Relaxed crystal structures

NiAuSb4 (P21/c), relaxed in r2SCAN:
{"group": "P2_1/c", "cell": {"a": 6.503, "b": 6.48, "c": 6.489, "beta": 90.29}, "sites": [["Ni", "2a", 0, 0, 0], ["Au", "2d", 0.5, 0, 0.5], ["Sb", "4e", 0.1104, 0.1368, 0.6373], ["Sb", "4e", 0.3563, 0.6168, 0.6165]]}

NiRuSe4 (P21/c), relaxed in PBEsol:
{"group": "P2_1/c", "cell": {"a": 5.848, "b": 5.921, "c": 5.912, "beta": 89.79}, "sites": [["Ni", "2a", 0, 0, 0], ["Ru", "2d", 0.5, 0, 0.5], ["Se", "4e", 0.1199, 0.1253, 0.3804], ["Se", "4e", 0.3767, 0.6219, 0.3777]]}

ZrNiB4 (Cmmm), relaxed in r2SCAN:
{"group": "Cmmm", "cell": {"a": 7.129, "b": 9.119, "c": 3.272}, "sites": [["Zr", "4i", 0, 0.1966, 0], ["Ni", "4g", 0.3227, 0, 0], ["B", "4h", 0.1213, 0, 0.5], ["B", "4j", 0, 0.4057, 0.5], ["B", "8q", 0.2241, 0.3415, 0.5]]}

NiRhSn4 (I422), relaxed in r2SCAN:
{"group": "I422", "cell": {"a": 6.431, "c": 5.568}, "sites": [["Ni", "2a", 0, 0, 0], ["Rh", "2b", 0, 0, 0.5], ["Sn", "8j", 0.1635, 0.6635, 0.25]]}

Hf4NiP (I422), relaxed in r2SCAN:
{"group": "I422", "cell": {"a": 6.335, "c": 5.305}, "sites": [["Ni", "2a", 0, 0, 0], ["P", "2b", 0, 0, 0.5], ["Hf", "8j", 0.1619, 0.6619, 0.25]]}
